Relaxed point defects in Be2CdMgS4 (I-4)

Each is one defect in a periodic cell, named by the atoms that it adds and removes. Nearby atoms may have rearranged, and its site needn't be the most stable one. Unless it was free, the lattice is the bulk crystal's, which may come from another functional.

P in place of one S atom (Be12Cd6Mg6PS23, charge +1), loosely relaxed in r2SCAN:
48
Lattice="2.7088 -8.1264 -5.0651 2.7088 8.1264 -5.0651 8.1264 -2.7088 5.0651" pbc="T T T"
Be 5.428 -2.767 -7.58
Mg 8.207 -0.074 -7.468
S 4.748 1.369 -7.162
S 4.01 -3.744 -6.338
S 6.825 -1.756 -6.349
Cd 5.537 -0.003 -5.092
Be 8.123 -2.766 -5.049
Cd 5.386 5.463 -5.04
Cd 5.237 -5.367 -4.824
S 12.481 -4.241 -3.875
S 9.163 -1.383 -3.775
S 3.772 -1.235 -3.805
S 3.79 3.963 -3.755
S 7.054 -4.003 -3.71
S 7.063 1.444 -3.747
P 3.593 -7.045 -3.609
Mg 10.875 -2.792 -2.777
Be 2.934 -5.009 -2.693
Mg 5.441 -2.56 -2.565
Be 8.122 -5.378 -2.497
Be 8.11 -0.001 -2.547
Be 2.697 0.061 -2.479
Be 8.103 5.381 -2.515
Mg 5.36 2.639 -2.434
S 9.618 0.97 -1.355
S 9.455 -9.834 -1.258
S 6.758 -6.44 -1.252
S 9.543 -4.255 -1.35
S 4.186 -4.213 -1.295
S 1.316 -1.052 -1.33
S 6.708 -0.947 -1.284
S 6.718 4.309 -1.287
S 3.964 1.103 -1.136
Be 10.854 -5.274 -0.065
Cd 8.059 2.571 -0.065
Cd 8.155 -8.108 0.041
Be 5.442 -5.381 0.01
Cd 8.067 -2.676 -0.045
Be 10.757 5.293 -0.049
Be 5.359 0.022 0.068
Be 10.479 0.241 0.323
S 9.812 -6.582 1.22
S 6.479 -4.09 1.317
S 4.369 -1.349 1.337
S 9.692 -1.291 1.348
S 6.435 1.308 1.367
Mg 8.137 -5.387 2.522
Mg 8.04 -0.002 2.653

P in place of one S atom (Be12Cd6Mg6PS23, charge +3), loosely relaxed in r2SCAN:
48
Lattice="2.7088 -8.1264 -5.0651 2.7088 8.1264 -5.0651 8.1264 -2.7088 5.0651" pbc="T T T"
Be 5.444 -2.837 -7.55
Mg 8.177 -0.116 -7.628
S 4.654 1.425 -7.175
S 6.853 -1.73 -6.445
S 4.035 -3.703 -6.261
Be 8.148 -2.725 -5.114
Cd 5.555 -0.031 -5.131
Cd 5.45 -5.293 -4.981
Cd 5.389 5.33 -5.002
Be 2.761 7.607 -5.026
Cd 10.705 0.238 -4.94
P 3.25 -6.76 -3.81
S 12.469 -4.338 -3.8
S 9.184 -1.377 -3.84
S 3.774 -1.195 -3.83
S 7.086 1.415 -3.795
S 7.122 -3.959 -3.739
S 3.784 3.872 -3.711
Mg 10.833 -2.813 -2.795
Be 7.779 5.04 -2.836
Be 2.744 -4.858 -2.6
Mg 5.434 -2.559 -2.623
Be 8.115 -0.034 -2.576
Be 8.139 -5.385 -2.547
Be 2.71 0.043 -2.476
Mg 10.756 2.74 -2.459
Mg 5.386 2.537 -2.441
S 6.655 -6.454 -1.425
S 9.532 -4.28 -1.376
S 4.182 -4.217 -1.349
S 1.38 -1.161 -1.301
S 6.72 -0.978 -1.325
S 9.617 0.901 -1.339
S 6.757 4.25 -1.282
S 3.991 1.027 -1.111
S 10.069 -9.527 -0.435
Be 5.407 -5.424 -0.072
Cd 8.092 -2.678 -0.094
Be 10.839 -5.215 -0.043
Be 5.426 -0.044 0.042
Cd 8.059 2.458 -0.049
Be 10.458 0.163 0.358
S 9.722 -6.444 1.247
S 6.484 -4.135 1.249
S 4.409 -1.404 1.342
S 9.636 -1.338 1.42
S 6.442 1.222 1.412
Mg 8.134 0.059 2.727

P in place of one S atom (Be12Cd6Mg6PS23, charge +2, atomic moments summing to 0.5 μB), loosely relaxed in r2SCAN:
48
Lattice="2.7088 -8.1264 -5.0651 2.7088 8.1264 -5.0651 8.1264 -2.7088 5.0651" pbc="T T T"
Be 5.415 -2.793 -7.583
Mg 8.306 -0.107 -7.444
S 4.757 1.375 -7.2
S 6.822 -1.718 -6.405
S 4.009 -3.763 -6.32
Be 8.132 -2.742 -5.076
Cd 5.566 -0.044 -5.03
Cd 5.387 5.46 -4.993
Cd 5.328 -5.345 -4.877
S 12.454 -4.268 -3.855
S 9.159 -1.365 -3.797
S 3.765 -1.234 -3.81
P 3.472 -6.987 -3.658
S 7.066 -3.967 -3.719
S 7.064 1.455 -3.75
S 3.784 3.951 -3.744
Mg 10.816 -2.826 -2.799
Be 2.864 -4.92 -2.578
Mg 5.441 -2.545 -2.565
Be 8.13 -5.367 -2.516
Be 8.114 0.003 -2.546
Be 2.692 0.063 -2.483
Be 8.118 5.361 -2.504
Mg 5.366 2.641 -2.43
S 9.622 0.96 -1.356
S 6.731 -6.413 -1.281
S 9.533 -4.269 -1.344
S 4.193 -4.185 -1.272
S 1.329 -1.078 -1.323
S 6.717 -0.94 -1.288
S 6.724 4.317 -1.287
S 9.483 -9.833 -1.221
S 3.976 1.086 -1.145
Be 10.854 -5.271 -0.061
Cd 8.071 -2.675 -0.051
Cd 8.041 2.547 -0.088
Be 10.736 5.169 -0.064
Cd 8.137 -8.078 0.029
Be 5.433 -5.368 0.024
Be 5.381 0.025 0.06
Be 10.471 0.232 0.33
S 9.809 -6.576 1.223
S 6.488 -4.09 1.322
S 4.405 -1.357 1.333
S 9.688 -1.301 1.353
S 6.434 1.309 1.369
Mg 8.129 -5.392 2.527
Mg 8.044 -0.005 2.641

P in place of one S atom (Be24Cd12Mg12PS47, charge -1), relaxed in r2SCAN:
96
Lattice="8.1264 8.1264 5.0651 8.1264 -8.1264 -5.0651 -5.4176 5.4176 -10.1301" pbc="T T T"
P 3.705 -1.426 -13.854
Be 2.712 -0.008 -12.663
S 1.275 -1.029 -11.4
S 4.092 1.072 -11.393
Cd 2.709 -2.696 -10.174
Be 5.413 0.002 -10.126
Cd -2.727 2.747 -10.115
Cd 2.709 2.718 -10.107
Cd 8.108 2.696 -10.129
Be -5.411 5.422 -10.124
Be 5.42 5.416 -10.126
S 6.477 -4.126 -8.798
S 4.365 -1.326 -8.826
S 1.044 1.319 -8.804
S 6.454 1.313 -8.808
S -1.04 4.107 -8.805
S 4.367 4.119 -8.804
S 9.763 4.065 -8.832
S 1.046 6.729 -8.819
S 6.475 6.73 -8.822
Be 5.418 -2.716 -7.594
Mg 2.712 -0.005 -7.599
Mg 8.126 0.003 -7.601
Be 0 2.715 -7.584
Be 5.419 2.715 -7.584
Be 10.83 2.707 -7.589
Mg -2.726 5.442 -7.596
Mg 2.702 5.428 -7.583
Mg 8.152 5.42 -7.599
Be -0.008 8.131 -7.59
Be 5.424 8.129 -7.593
S 4.022 -3.765 -6.366
S 6.811 -1.65 -6.375
S -1.389 1.655 -6.35
S 4.017 1.661 -6.361
S 9.435 1.65 -6.356
S 1.397 3.768 -6.355
S 6.814 3.769 -6.36
S 4.025 7.08 -6.365
S 1.4 9.181 -6.373
S 12.236 3.733 -6.347
S -1.37 7.079 -6.333
S 6.794 9.193 -6.35
Cd 5.443 -5.419 -5.058
Be 2.715 -2.712 -5.065
Be 8.124 -2.711 -5.068
Cd 5.423 0.005 -5.057
Cd 10.827 -0.013 -5.056
Be 2.706 2.713 -5.054
Be 8.126 2.712 -5.057
Cd 5.418 5.425 -5.057
Be 2.708 8.132 -5.063
Cd 0.007 0.002 -5.045
Be 13.539 2.698 -5.047
Cd -0.005 5.408 -5.035
Be 8.108 8.134 -5.045
S 7.052 -3.989 -3.754
S 3.759 -1.393 -3.764
S 9.172 -1.399 -3.751
S 12.482 1.38 -3.757
S 3.761 4.028 -3.757
S 9.181 4.033 -3.765
S 1.663 6.818 -3.76
S 3.76 9.439 -3.756
S 1.66 1.405 -3.748
S 7.075 1.402 -3.75
S 7.061 6.821 -3.739
Mg 5.408 -2.701 -2.52
Mg 10.824 -2.745 -2.54
Be 2.715 0.003 -2.522
Be 8.125 -0.004 -2.527
Be 13.525 -0.013 -2.533
Mg 0.014 2.696 -2.465
Mg 5.405 2.708 -2.521
Mg 10.835 2.712 -2.539
Be 2.703 5.42 -2.52
Be 8.127 5.418 -2.531
Mg 5.409 8.137 -2.513
S 1.306 -1.065 -1.338
S 12.126 -1.071 -1.309
S 6.731 -1.046 -1.29
S 14.902 1.023 -1.32
S 4.109 1.054 -1.307
S 9.523 1.051 -1.303
S 1.336 4.385 -1.289
S 6.735 4.362 -1.306
S 4.105 6.468 -1.297
S 9.522 6.467 -1.299
Be 5.403 0.005 -0.001
Cd 8.121 2.698 0.003
Be 5.413 5.403 0.004
Cd 2.63 2.618 0.108
S 4.369 4.089 1.287
S 9.788 4.096 1.296
S 6.46 6.722 1.297
Mg 8.127 5.414 2.52

P in place of one S atom (Be24Cd12Mg12PS47, atomic moments summing to 0.5 μB), relaxed in r2SCAN:
96
Lattice="8.1264 8.1264 5.0651 8.1264 -8.1264 -5.0651 -5.4176 5.4176 -10.1301" pbc="T T T"
P 3.614 -1.352 -13.931
Be 2.654 0.031 -12.601
S 1.279 -1.041 -11.389
S 4.086 1.066 -11.397
Be 5.413 -5.388 -10.148
Cd 2.708 -2.696 -10.119
Be 5.405 0.011 -10.111
Cd 2.702 2.724 -10.097
Cd 8.101 2.699 -10.144
S -1.032 4.09 -8.852
S 6.469 -4.103 -8.821
S 4.367 -1.312 -8.811
S 1.047 1.313 -8.807
S 6.462 1.316 -8.81
S 4.37 4.116 -8.81
S 9.759 4.092 -8.84
S 1.05 6.731 -8.823
S 6.471 6.731 -8.824
Be 5.423 -2.708 -7.593
Mg 2.708 0 -7.586
Mg 8.132 0.011 -7.589
Be 0.004 2.71 -7.593
Be 5.419 2.717 -7.585
Be 10.831 2.728 -7.607
Mg 2.711 5.427 -7.589
Mg 8.13 5.424 -7.591
Mg -2.624 5.458 -7.642
Be 0.013 8.135 -7.587
Be 5.418 8.125 -7.593
S 4.024 -3.757 -6.369
S 6.827 -1.663 -6.371
S -1.4 1.676 -6.367
S 4.026 1.658 -6.363
S 9.447 1.676 -6.366
S 1.396 3.763 -6.366
S 6.813 3.766 -6.357
S 12.241 3.823 -6.414
S 4.024 7.08 -6.357
S 1.403 9.174 -6.357
S 6.801 9.181 -6.356
S -1.381 7.096 -6.343
Cd 5.42 -5.42 -5.064
Be 8.124 -2.721 -5.052
Cd -0.004 0.01 -5.067
Cd 5.425 -0.009 -5.069
Cd 10.821 -0.006 -5.068
Be 2.709 2.709 -5.063
Be 8.128 2.715 -5.06
Cd 5.414 5.42 -5.054
Cd 5.392 10.842 -5.073
Cd 0.008 5.418 -5.046
Be 2.712 8.123 -5.047
Be 8.103 8.135 -5.035
S 3.755 -1.395 -3.769
S 9.175 -1.402 -3.76
S 1.656 1.398 -3.765
S 7.082 1.391 -3.765
S 12.476 1.413 -3.79
S 3.754 4.017 -3.754
S 9.176 4.03 -3.756
S 7.042 -3.999 -3.746
S 1.663 6.802 -3.731
S 7.06 6.819 -3.738
S 3.755 9.445 -3.749
Be 13.519 0.004 -2.563
Mg 5.396 -2.695 -2.513
Mg 10.822 -2.723 -2.526
Be 2.703 -0.004 -2.542
Be 8.131 -0.005 -2.536
Mg 0.003 2.702 -2.526
Mg 5.421 2.707 -2.538
Mg 10.833 2.713 -2.531
Be 2.708 5.39 -2.502
Be 8.122 5.422 -2.525
Mg 5.406 8.134 -2.513
S 1.297 -1.065 -1.339
S 6.743 -1.05 -1.302
S 12.137 -1.049 -1.315
S 4.122 1.033 -1.326
S 9.523 1.048 -1.307
S 14.904 1.048 -1.345
S 6.731 4.363 -1.302
S 4.099 6.458 -1.294
S 9.517 6.468 -1.298
S 1.33 4.315 -1.246
Be 5.431 -0.001 -0.013
Be 10.835 0.001 0.001
Cd 8.124 2.7 -0.006
Be 5.42 5.416 -0.001
Be 10.835 5.415 -0.002
Cd 2.761 2.629 0.085
S 4.383 4.111 1.317
S 9.786 4.094 1.296
S 6.462 6.738 1.29
Mg 8.118 5.404 2.509
Be 8.077 8.098 5.011
